Relaxed structures from a DFT study of interstitial C near the interface of SiO2 on the polar faces of 4H-SiC

They can include metastable forms and reference structures, such as a clean host or a free molecule. Learned potentials proposed many of the starting structures, and made any amorphous part.

A periodic cell (C92H8O63Si120, charge -2), relaxed in r2SCAN:
283
Lattice="11.0972 0 0 -0.4268 11.089 0 -0.8096 0.6209 25.9901" pbc="T T T"
Si 0.474 3.671 0.444
C 9.809 2.968 0.493
C 4.06 4.654 0.546
C 4.908 1.634 0.643
C 1.874 2.386 0.563
C 10.812 0.127 0.719
C 7.864 0.991 0.747
C 6.139 6.864 0.722
C 3.142 7.619 0.675
C 8.247 9.03 0.708
C 2.281 10.57 0.739
C 7.031 3.904 0.825
C 9.21 6.043 0.785
C 0.157 8.305 0.812
C 5.264 9.807 0.79
Si 3.573 2.926 1.211
C 1.063 5.332 1.161
Si 1.42 0.718 1.32
Si 5.738 5.129 1.329
Si 2.76 5.863 1.315
Si 7.869 7.3 1.333
Si 6.99 10.309 1.289
Si 9.589 1.398 1.395
Si 6.569 2.19 1.371
Si 8.809 4.297 1.386
Si 4.852 8.082 1.351
Si 1.863 8.827 1.355
Si 9.967 9.518 1.364
Si 4 11.052 1.352
Si -0.194 6.571 1.478
C 0.307 4.32 2.116
C 1.465 0.709 3.22
C 3.634 2.929 3.159
C 5.74 5.144 3.231
C 7.885 7.342 3.233
C 4.889 8.105 3.24
C 1.907 8.839 3.244
C 7.03 10.338 3.203
C 4.026 11.062 3.241
C 9.609 1.455 3.265
C 6.593 2.174 3.257
C 8.726 4.37 3.272
C 2.826 5.894 3.252
C -0.237 6.691 3.348
C 9.99 9.578 3.253
C 0.734 3.685 3.439
Si 3.176 1.22 3.836
Si 5.319 3.413 3.844
Si 10.475 4.9 3.77
Si 6.605 8.596 3.835
Si 6.165 0.457 3.857
Si 0.231 1.968 3.879
Si 8.308 2.675 3.879
Si 2.407 4.173 3.901
Si 7.46 5.609 3.855
Si 4.486 6.381 3.883
Si 1.495 7.106 3.873
Si 9.582 7.863 3.904
Si 3.606 9.336 3.866
Si 0.617 10.07 3.856
Si 8.735 10.818 3.865
C 6.601 8.603 5.747
C 6.172 0.45 5.761
C 3.188 1.211 5.761
C 0.208 1.94 5.781
C 8.309 2.668 5.775
C 5.324 3.414 5.761
C 2.388 4.165 5.806
C 10.431 4.912 5.774
C 7.453 5.634 5.761
C 4.485 6.388 5.784
C 1.502 7.11 5.781
C 9.579 7.865 5.795
C 3.614 9.337 5.773
C 0.627 10.072 5.77
C 8.732 10.808 5.767
Si 0.636 3.691 6.35
Si 1.482 0.714 6.39
Si 9.594 1.442 6.375
Si 6.601 2.173 6.373
Si 3.63 2.925 6.408
Si 8.752 4.407 6.365
Si 5.75 5.144 6.375
Si 2.783 5.887 6.407
Si -0.223 6.611 6.367
Si 7.873 7.364 6.369
Si 4.9 8.109 6.386
Si 1.909 8.834 6.389
Si 10.014 9.58 6.391
Si 7.027 10.318 6.384
Si 4.039 11.062 6.386
C 1.488 0.707 8.298
C 9.59 1.427 8.265
C 6.593 2.158 8.273
C 3.63 2.912 8.315
C 0.652 3.664 8.263
C 8.736 4.387 8.269
C 5.74 5.14 8.27
C 2.772 5.881 8.313
C -0.205 6.621 8.266
C 7.87 7.364 8.257
C 4.898 8.103 8.29
C 1.915 8.836 8.294
C 10.02 9.576 8.291
C 7.027 10.315 8.293
C 4.043 11.055 8.298
Si 7.006 3.887 8.85
Si 9.173 6.143 8.833
Si -0.227 0.214 8.91
Si 7.889 0.952 8.915
Si 4.897 1.681 8.948
Si 1.916 2.438 8.924
Si 10.051 3.143 8.852
Si 4.045 4.64 8.93
Si 1.059 5.381 8.913
Si 6.174 6.863 8.899
Si 3.197 7.604 8.928
Si 0.205 8.336 8.904
Si 8.307 9.079 8.905
Si 5.321 9.82 8.927
Si 2.338 10.56 8.918
C 10.061 3.122 10.727
C 6.993 3.873 10.711
C 9.169 6.146 10.693
C 7.89 0.95 10.84
C 1.917 2.437 10.846
C 4.048 4.636 10.848
C 1.06 5.37 10.837
C 6.174 6.856 10.806
C 3.202 7.599 10.843
C 0.202 8.326 10.807
C 8.306 9.073 10.81
C 5.32 9.814 10.842
C 2.335 10.554 10.817
C -0.657 11.303 10.815
C 4.893 1.675 10.887
Si 8.742 4.38 11.115
Si 1.481 0.704 11.422
Si 5.781 5.117 11.405
Si -0.249 6.589 11.405
Si 7.892 7.326 11.398
Si 1.904 8.829 11.429
Si 10.022 9.572 11.406
Si 7.033 10.306 11.449
Si 9.598 1.453 11.462
Si 6.617 2.188 11.464
Si 3.611 2.925 11.509
Si 0.613 3.648 11.465
Si 2.772 5.872 11.466
Si 4.911 8.088 11.474
Si 4.029 11.025 11.488
C 8.749 4.359 12.845
C 1.485 0.698 13.288
C 5.825 5.1 13.293
C -0.276 6.556 13.314
C 7.91 7.293 13.301
C 1.886 8.819 13.311
C 10.023 9.581 13.284
C 7.032 10.299 13.345
C 6.63 2.194 13.407
C 0.574 3.646 13.431
C 2.793 5.881 13.381
C 4.928 8.076 13.427
C 4.024 11.001 13.415
C 9.594 1.473 13.458
C 3.592 2.938 13.484
Si 7.647 5.46 13.817
Si 8.366 2.9 13.903
Si 10.206 4.815 13.869
Si 4.565 6.319 13.941
Si 1.428 7.095 13.911
Si 9.606 7.836 13.86
Si 0.625 10.065 13.901
Si 6.176 0.441 13.97
Si 3.17 1.164 13.986
Si 0.235 1.894 14.015
Si 5.357 3.43 13.979
Si 6.672 8.546 13.978
Si 3.565 9.237 14.045
Si 8.738 10.797 13.952
Si 2.259 4.212 14.052
C 8.729 4.431 15.171
H 1.262 7.171 15.357
O 9.552 7.96 15.495
O 6.051 0.409 15.586
O 2.962 1.032 15.624
O 5.519 3.635 15.617
O 4.807 6.18 15.576
O 6.999 8.572 15.616
O 0.673 10.22 15.552
O 8.74 10.529 15.59
O 0.441 1.672 15.683
O 2.015 4.481 15.675
O 3.334 8.963 15.668
Si 1.534 0.547 16.25
Si 8.497 9.014 16.15
H 8.71 4.471 16.257
Si 5.204 4.928 16.538
Si 6.236 0.705 17.144
H 10.408 1.734 17.092
Si 2.417 5.137 17.105
O 2.445 6.752 17.094
Si 3.088 8.244 17.115
O 7.453 1.751 17.296
O 3.9 4.589 17.432
O 6.297 5.28 17.671
O 8.769 8.931 17.718
O 4.9 1.392 17.763
O 4.556 8.149 17.775
O 6.119 10.361 17.849
O 10.014 1.472 17.937
O 1.206 11.475 17.853
O 2.103 9.09 18.081
O 1.517 4.581 18.324
Si 8.606 2.088 18.38
O 8.717 3.71 18.518
Si 5.598 9.032 18.624
O 8.956 6.423 18.667
Si 8.405 7.931 18.934
O 6.79 8.024 19.04
Si 1.471 10.294 18.967
Si 4.584 2.176 19.151
O 3.03 2.593 19.241
Si 5.914 5 19.264
O 5.54 3.435 19.386
Si 8.727 5.022 19.474
Si 1.912 3.682 19.633
O 8.151 1.342 19.742
O 0.081 9.942 19.704
H 4.857 5.876 19.758
O 4.851 9.535 19.945
O 0.559 2.927 20.1
O 7.261 5.192 20.142
O 2.507 10.649 20.177
O 4.967 1.135 20.314
O 9.069 8.491 20.276
O 9.849 4.799 20.601
Si 4.061 10.727 20.677
O 2.454 4.622 20.861
Si -1 9.589 20.867
Si -0.477 3.506 21.221
Si 8.664 1.076 21.257
O 9.233 10.884 21.311
O 9.552 2.385 21.622
O 0.998 6.596 21.79
O -0.271 8.899 22.134
O 7.331 0.872 22.166
Si 1.652 5.163 22.188
O 4.529 10.578 22.211
O 0.466 4.059 22.413
Si 0.101 7.478 22.823
O 9.843 6.63 23.138
Si 5.606 11.482 23.052
O 2.517 5.433 23.518
O 5.157 1.557 23.697
O 8.293 4.348 23.887
O 1.041 7.72 24.134
O 9.38 1.901 24.188
O 2.674 1.48 24.32
O 4.101 3.68 24.256
Si 9.351 5.587 24.3
O 5.038 5.986 24.316
O 3.853 8.156 24.306
O 6.63 8.218 24.304
O 2.161 9.991 24.294
O 8.703 10.286 24.328
O 6.146 10.63 24.291
O -0.065 11.399 24.286
Si 4.088 2.168 24.743
Si 3.657 5.154 24.657
O -0.433 4.805 24.811
Si 2.333 8.468 24.815
Si 8.392 3.021 24.878
Si 5.26 7.502 24.854
Si 7.29 9.639 24.853
Si 1.434 11.293 24.886
Si 9.535 11.627 24.852
O 7.085 2.047 25.299
O 8.603 6.631 25.321
H 1.28 2.767 25.502
H 6.231 4.524 25.72
H -0.671 8.864 25.708
H 4.43 10.426 25.686

A periodic cell (C92H8O63Si120, charge -1, net moment 1 μB), relaxed in r2SCAN:
283
Lattice="11.0972 0 0 -0.4268 11.089 0 -0.8096 0.6209 25.9901" pbc="T T T"
Si 0.509 3.672 0.359
C 9.861 2.991 0.537
C 4.057 4.646 0.538
C 4.911 1.629 0.641
C 1.878 2.388 0.562
C 10.817 0.124 0.721
C 6.136 6.861 0.717
C 3.128 7.603 0.676
C 8.248 9.029 0.704
C 2.283 10.568 0.74
C 7.881 1.002 0.751
C 7.029 3.898 0.816
C 9.201 6.042 0.779
C 0.16 8.296 0.808
C 5.264 9.803 0.785
Si 3.589 2.917 1.211
C 1.036 5.274 1.206
Si 1.421 0.71 1.325
Si 5.738 5.128 1.325
Si 2.776 5.843 1.319
Si 7.859 7.306 1.332
Si 4.849 8.078 1.349
Si 6.993 10.309 1.286
Si 9.602 1.391 1.412
Si 6.569 2.185 1.371
Si 8.789 4.304 1.387
Si 1.864 8.827 1.358
Si 9.964 9.514 1.365
Si 4.002 11.046 1.353
Si -0.225 6.582 1.472
C 0.318 4.385 2.176
C 1.461 0.713 3.221
C 3.638 2.92 3.154
C 5.732 5.14 3.225
C 2.814 5.887 3.244
C 7.88 7.339 3.229
C 4.883 8.1 3.236
C 1.902 8.838 3.244
C 7.027 10.335 3.199
C 4.024 11.056 3.239
C 9.603 1.448 3.272
C 6.591 2.168 3.254
C 8.713 4.366 3.269
C -0.244 6.687 3.34
C 9.988 9.576 3.251
C 0.74 3.668 3.396
Si 3.178 1.212 3.841
Si 5.321 3.408 3.847
Si 10.437 4.903 3.805
Si 6.599 8.594 3.837
Si 6.162 0.452 3.861
Si 0.215 1.955 3.888
Si 8.298 2.666 3.884
Si 2.424 4.16 3.899
Si 7.447 5.611 3.858
Si 4.481 6.38 3.882
Si 1.491 7.108 3.882
Si 9.574 7.865 3.907
Si 3.604 9.333 3.87
Si 0.613 10.069 3.862
Si 8.728 10.809 3.872
C 6.598 8.598 5.744
C 6.17 0.446 5.759
C 3.187 1.206 5.759
C 0.207 1.938 5.779
C 8.305 2.663 5.773
C 5.321 3.41 5.758
C 2.38 4.16 5.795
C 10.438 4.902 5.765
C 7.451 5.63 5.758
C 4.48 6.383 5.777
C 1.5 7.107 5.778
C 9.578 7.859 5.792
C 3.612 9.333 5.771
C 0.624 10.069 5.769
C 8.729 10.803 5.767
Si 1.482 0.709 6.395
Si 9.589 1.437 6.38
Si 6.596 2.167 6.379
Si 3.628 2.919 6.411
Si 0.639 3.68 6.365
Si 8.745 4.399 6.369
Si 5.746 5.14 6.379
Si 2.78 5.884 6.41
Si -0.222 6.611 6.372
Si 7.869 7.361 6.373
Si 4.897 8.105 6.389
Si 1.908 8.833 6.394
Si 10.011 9.576 6.396
Si 7.024 10.313 6.39
Si 4.038 11.057 6.391
C 1.485 0.705 8.295
C 9.588 1.424 8.263
C 6.591 2.155 8.271
C 3.627 2.91 8.31
C 0.65 3.661 8.263
C 8.737 4.386 8.261
C 5.738 5.138 8.266
C 2.77 5.877 8.308
C -0.208 6.616 8.261
C 7.867 7.362 8.255
C 4.896 8.099 8.287
C 1.912 8.833 8.292
C 10.018 9.573 8.29
C 7.024 10.312 8.292
C 4.041 11.052 8.296
Si 9.17 6.141 8.836
Si 7.886 0.948 8.919
Si 1.915 2.434 8.929
Si 10.049 3.139 8.856
Si 7.004 3.885 8.851
Si 4.043 4.637 8.933
Si 1.058 5.378 8.917
Si 6.172 6.86 8.903
Si 3.195 7.601 8.93
Si 0.203 8.333 8.907
Si 8.305 9.076 8.909
Si 5.318 9.817 8.93
Si 2.337 10.557 8.921
Si -0.656 11.3 8.914
Si 4.894 1.679 8.951
C 10.059 3.12 10.725
C 6.993 3.871 10.707
C 9.168 6.143 10.691
C 7.889 0.947 10.838
C 1.915 2.435 10.844
C 4.046 4.634 10.845
C 1.059 5.368 10.835
C 6.173 6.855 10.804
C 3.2 7.597 10.84
C 0.2 8.323 10.805
C 8.304 9.071 10.809
C 5.319 9.811 10.84
C 2.333 10.552 10.815
C -0.659 11.301 10.813
C 4.891 1.674 10.884
Si 8.741 4.378 11.119
Si 1.48 0.702 11.424
Si 5.78 5.115 11.406
Si -0.25 6.587 11.408
Si 7.89 7.324 11.401
Si 1.903 8.826 11.431
Si 10.021 9.569 11.409
Si 9.596 1.451 11.465
Si 6.616 2.186 11.465
Si 3.61 2.923 11.512
Si 0.611 3.646 11.468
Si 2.772 5.87 11.468
Si 4.91 8.086 11.477
Si 7.031 10.304 11.451
Si 4.028 11.023 11.489
C 8.748 4.358 12.846
C 1.484 0.697 13.286
C 5.824 5.099 13.291
C -0.277 6.554 13.314
C 7.909 7.291 13.301
C 1.885 8.817 13.31
C 10.023 9.58 13.283
C 7.031 10.297 13.343
C 6.629 2.193 13.405
C 0.573 3.645 13.429
C 2.792 5.88 13.379
C 4.928 8.075 13.425
C 4.024 10.999 13.413
C 9.593 1.472 13.455
C 3.592 2.937 13.481
Si 7.645 5.459 13.818
Si 8.364 2.898 13.904
Si 10.204 4.814 13.871
Si 4.564 6.317 13.942
Si 1.427 7.093 13.912
Si 9.605 7.835 13.862
Si 0.624 10.064 13.902
Si 6.175 0.44 13.971
Si 3.17 1.163 13.985
Si 0.235 1.893 14.015
Si 5.357 3.429 13.98
Si 6.671 8.545 13.98
Si 3.564 9.236 14.046
Si 8.737 10.796 13.952
Si 2.259 4.212 14.052
C 8.728 4.428 15.171
H 1.261 7.168 15.358
O 9.551 7.961 15.495
O 6.049 0.408 15.586
O 2.963 1.034 15.621
O 5.519 3.635 15.615
O 4.806 6.179 15.574
O 6.998 8.573 15.616
O 0.674 10.222 15.551
O 8.74 10.53 15.588
O 0.441 1.673 15.68
O 2.015 4.482 15.672
O 3.335 8.96 15.667
Si 1.536 0.549 16.248
Si 8.497 9.016 16.151
H 8.708 4.468 16.257
Si 5.203 4.928 16.539
Si 6.237 0.708 17.143
H 10.416 1.738 17.099
Si 2.416 5.138 17.104
O 2.445 6.753 17.096
Si 3.09 8.244 17.116
O 7.459 1.751 17.29
O 3.899 4.588 17.432
O 6.297 5.282 17.67
O 8.768 8.937 17.719
O 4.905 1.4 17.764
O 4.557 8.152 17.779
O 10.019 1.479 17.944
O 6.117 10.365 17.853
O 1.21 11.482 17.851
O 2.105 9.095 18.08
O 1.515 4.578 18.321
Si 8.607 2.095 18.374
O 8.717 3.717 18.512
Si 5.599 9.035 18.627
O 8.959 6.43 18.667
Si 8.406 7.937 18.934
O 6.793 8.028 19.046
Si 1.475 10.3 18.961
Si 4.587 2.182 19.151
O 3.032 2.591 19.246
Si 5.913 5.008 19.264
O 5.537 3.444 19.395
Si 8.726 5.028 19.467
Si 1.913 3.68 19.627
O 8.149 1.356 19.742
O 0.082 9.954 19.696
H 4.858 5.886 19.759
O 4.855 9.537 19.954
O 0.561 2.927 20.105
O 7.262 5.198 20.141
O 2.509 10.654 20.177
O 4.973 1.139 20.316
O 9.074 8.497 20.278
O 9.846 4.803 20.6
Si 4.062 10.733 20.673
O 2.453 4.625 20.857
Si -0.998 9.603 20.854
Si 8.665 1.086 21.25
Si -0.479 3.51 21.215
O 9.235 10.894 21.31
O 9.551 2.392 21.634
O 1 6.608 21.785
O -0.262 8.922 22.128
O 7.341 0.879 22.177
Si 1.65 5.17 22.174
O 4.523 10.592 22.215
O 0.459 4.073 22.413
Si 0.103 7.499 22.803
Si 5.61 11.488 23.045
O 9.835 6.66 23.12
O 2.512 5.442 23.514
O 5.18 1.565 23.719
O 8.318 4.362 23.913
O 1.026 7.722 24.135
O 9.44 1.935 24.211
O 2.675 1.477 24.323
O 4.09 3.678 24.255
Si 9.35 5.624 24.276
O 5.045 5.979 24.317
O 3.846 8.14 24.309
O 6.63 8.22 24.304
O 2.174 9.985 24.302
O 8.698 10.303 24.329
O 6.142 10.636 24.294
O -0.057 11.381 24.291
Si 3.656 5.156 24.639
Si 4.09 2.166 24.738
O -0.406 4.865 24.787
Si 5.261 7.499 24.847
Si 2.326 8.457 24.809
Si 7.287 9.646 24.846
Si 8.437 3.036 24.894
Si 1.442 11.284 24.884
Si 9.546 11.629 24.85
O 7.137 2.066 25.309
O 8.613 6.648 25.319
H 1.289 2.755 25.503
H 6.227 4.518 25.711
H -0.667 8.862 25.703
H 4.429 10.424 25.681

A periodic cell (C92H8O63Si120), relaxed in r2SCAN:
283
Lattice="11.0972 0 0 -0.4268 11.089 0 -0.8096 0.6209 25.9901" pbc="T T T"
Si 0.557 3.66 0.291
C 4.049 4.639 0.531
C 4.92 1.621 0.636
C 1.898 2.38 0.551
C 9.92 3.023 0.587
C 10.824 0.125 0.724
C 6.131 6.858 0.712
C 3.111 7.582 0.677
C 8.249 9.031 0.699
C 2.285 10.564 0.742
C 7.904 1.013 0.756
C 7.02 3.891 0.799
C 9.187 6.047 0.78
C 0.161 8.293 0.799
C 5.264 9.797 0.779
Si 3.614 2.905 1.206
Si 1.426 0.702 1.328
Si 5.731 5.129 1.319
C 0.984 5.21 1.297
Si 2.776 5.82 1.326
Si 7.845 7.315 1.332
Si 4.843 8.071 1.347
Si 6.996 10.31 1.283
Si 9.62 1.391 1.43
Si 6.573 2.177 1.369
Si 8.756 4.311 1.378
Si 1.865 8.824 1.359
Si 9.96 9.516 1.365
Si 4.006 11.039 1.353
Si -0.259 6.607 1.469
C 0.334 4.449 2.344
C 3.671 2.9 3.143
C 1.46 0.723 3.223
C 6.597 2.159 3.249
C 5.722 5.136 3.218
C 2.806 5.878 3.24
C 7.871 7.341 3.227
C 4.876 8.096 3.232
C 1.897 8.836 3.243
C 9.984 9.581 3.248
C 7.024 10.333 3.195
C 4.024 11.049 3.236
C 9.601 1.448 3.282
C 8.679 4.365 3.259
C -0.26 6.706 3.333
C 0.8 3.605 3.353
Si 3.186 1.202 3.846
Si 5.338 3.4 3.848
Si 10.357 4.94 3.816
Si 6.59 8.595 3.839
Si 6.16 0.445 3.864
Si 0.196 1.93 3.921
Si 8.29 2.658 3.89
Si 2.482 4.135 3.885
Si 7.424 5.619 3.861
Si 4.477 6.38 3.882
Si 1.485 7.11 3.889
Si 9.556 7.88 3.913
Si 3.602 9.329 3.873
Si 0.609 10.069 3.868
Si 8.72 10.805 3.879
C 10.445 4.889 5.738
C 6.593 8.594 5.742
C 6.168 0.441 5.757
C 3.186 1.2 5.756
C 0.204 1.927 5.79
C 8.302 2.658 5.771
C 5.321 3.405 5.753
C 2.374 4.149 5.774
C 7.447 5.627 5.754
C 4.476 6.377 5.771
C 1.497 7.103 5.774
C 9.574 7.855 5.79
C 3.609 9.328 5.769
C 0.621 10.065 5.769
C 8.725 10.797 5.768
Si 1.484 0.699 6.405
Si 9.582 1.428 6.391
Si 6.593 2.161 6.384
Si 3.629 2.91 6.411
Si 0.641 3.667 6.368
Si 8.737 4.391 6.369
Si 5.742 5.136 6.382
Si 2.777 5.878 6.407
Si -0.222 6.611 6.371
Si 7.864 7.359 6.378
Si 4.893 8.1 6.392
Si 1.907 8.83 6.399
Si 10.008 9.573 6.404
Si 7.019 10.308 6.396
Si 4.038 11.051 6.396
C 1.484 0.699 8.296
C 9.585 1.42 8.264
C 6.59 2.151 8.268
C 3.624 2.908 8.303
C 0.649 3.658 8.255
C 8.739 4.384 8.251
C 5.736 5.134 8.262
C 2.767 5.87 8.3
C -0.211 6.609 8.252
C 7.864 7.358 8.252
C 4.893 8.095 8.284
C 1.91 8.827 8.289
C 10.015 9.569 8.289
C 7.022 10.307 8.291
C 4.04 11.048 8.295
Si 9.167 6.139 8.837
Si 7.883 0.944 8.925
Si 1.914 2.43 8.931
Si 10.047 3.135 8.857
Si 7.003 3.881 8.85
Si 4.042 4.633 8.934
Si 1.056 5.374 8.918
Si 6.169 6.857 8.905
Si 3.194 7.596 8.931
Si 0.2 8.329 8.909
Si 8.302 9.073 8.913
Si 5.316 9.813 8.934
Si 2.336 10.552 8.926
Si -0.658 11.295 8.918
Si 4.892 1.675 8.954
C 10.058 3.118 10.721
C 6.993 3.869 10.702
C 9.167 6.14 10.687
C 7.887 0.944 10.837
C 1.913 2.433 10.84
C 4.045 4.631 10.84
C 1.057 5.366 10.83
C 6.171 6.851 10.801
C 3.199 7.593 10.836
C 0.198 8.319 10.801
C 8.302 9.067 10.808
C 5.317 9.808 10.838
C 2.332 10.548 10.814
C -0.661 11.298 10.811
C 4.889 1.672 10.881
Si 8.74 4.376 11.12
Si 1.478 0.699 11.424
Si 5.779 5.113 11.407
Si -0.252 6.583 11.41
Si 7.888 7.321 11.403
Si 1.901 8.822 11.432
Si 10.019 9.566 11.411
Si 9.594 1.448 11.468
Si 6.614 2.184 11.467
Si 3.608 2.921 11.513
Si 0.61 3.644 11.469
Si 2.77 5.867 11.469
Si 4.908 8.083 11.479
Si 7.029 10.3 11.454
Si 4.027 11.02 11.491
C 8.746 4.355 12.844
C 1.483 0.696 13.283
C 5.823 5.096 13.287
C -0.278 6.552 13.312
C 7.908 7.288 13.3
C 1.884 8.815 13.307
C 10.022 9.577 13.281
C 7.029 10.295 13.342
C 6.627 2.191 13.402
C 0.572 3.643 13.425
C 2.79 5.877 13.376
C 4.926 8.072 13.422
C 4.023 10.997 13.41
C 9.591 1.47 13.451
C 3.59 2.935 13.476
Si 7.644 5.456 13.818
Si 8.363 2.897 13.904
Si 10.203 4.812 13.871
Si 4.562 6.315 13.941
Si 1.426 7.091 13.912
Si 9.604 7.832 13.863
Si 0.623 10.062 13.902
Si 6.173 0.438 13.972
Si 3.169 1.162 13.982
Si 0.233 1.891 14.013
Si 5.355 3.427 13.979
Si 6.67 8.543 13.981
Si 3.563 9.233 14.046
Si 8.736 10.794 13.952
Si 2.257 4.21 14.052
C 8.726 4.427 15.169
H 1.26 7.166 15.358
O 9.549 7.96 15.495
O 0.675 10.223 15.549
O 6.046 0.409 15.585
O 2.963 1.036 15.617
O 5.517 3.634 15.613
O 4.805 6.178 15.571
O 6.997 8.573 15.615
O 8.739 10.53 15.586
O 0.44 1.673 15.676
O 2.012 4.482 15.669
O 3.335 8.956 15.665
Si 1.536 0.551 16.244
Si 8.495 9.017 16.151
H 8.706 4.468 16.255
Si 5.2 4.927 16.537
Si 6.235 0.71 17.143
H 10.415 1.735 17.102
Si 2.414 5.138 17.102
O 2.445 6.753 17.095
Si 3.09 8.244 17.117
O 7.455 1.756 17.287
O 3.896 4.586 17.429
O 6.295 5.284 17.667
O 8.768 8.944 17.719
O 4.902 1.4 17.766
O 4.555 8.158 17.785
O 1.213 11.49 17.847
O 10.015 1.48 17.946
O 6.117 10.368 17.854
O 2.103 9.098 18.075
O 1.512 4.577 18.32
Si 8.604 2.104 18.368
O 8.72 3.725 18.504
Si 5.599 9.039 18.631
O 8.96 6.437 18.666
Si 8.406 7.942 18.933
O 6.793 8.033 19.05
Si 1.478 10.307 18.954
Si 4.588 2.186 19.151
O 3.031 2.592 19.252
Si 5.911 5.012 19.261
O 5.537 3.448 19.393
Si 8.723 5.034 19.461
Si 1.91 3.68 19.624
O 8.144 1.375 19.742
O 0.083 9.966 19.688
H 4.855 5.89 19.756
O 4.864 9.544 19.964
O 0.56 2.929 20.114
O 7.261 5.202 20.139
O 2.511 10.658 20.173
O 4.976 1.147 20.32
O 9.078 8.502 20.278
O 9.84 4.808 20.599
Si 4.062 10.74 20.669
Si -0.998 9.619 20.839
O 2.447 4.629 20.856
Si 8.666 1.097 21.242
Si -0.484 3.517 21.214
O 9.234 10.906 21.305
O 9.548 2.4 21.649
O 1 6.623 21.777
O -0.255 8.95 22.122
O 7.35 0.885 22.185
Si 1.643 5.181 22.163
O 4.514 10.61 22.221
O 0.446 4.093 22.419
Si 0.106 7.525 22.781
Si 5.613 11.495 23.038
O 9.83 6.694 23.109
O 2.505 5.457 23.509
O 5.208 1.58 23.736
O 8.365 4.383 23.947
O 1.013 7.729 24.133
O 9.51 1.977 24.238
O 2.681 1.469 24.324
O 4.069 3.676 24.254
Si 9.366 5.671 24.269
O 5.052 5.972 24.319
O 3.84 8.123 24.311
O 6.632 8.222 24.306
O 2.191 9.978 24.312
O 8.692 10.326 24.329
O 6.136 10.641 24.296
O -0.049 11.363 24.296
Si 3.652 5.16 24.621
Si 4.094 2.164 24.731
O -0.355 4.957 24.794
Si 5.262 7.496 24.839
Si 2.321 8.446 24.803
Si 7.283 9.655 24.839
Si 9.559 11.635 24.85
Si 8.49 3.057 24.917
Si 1.451 11.275 24.881
O 7.2 2.083 25.32
O 8.629 6.676 25.327
H 1.321 2.732 25.498
H 6.211 4.508 25.695
H -0.665 8.867 25.695
H 4.43 10.421 25.675
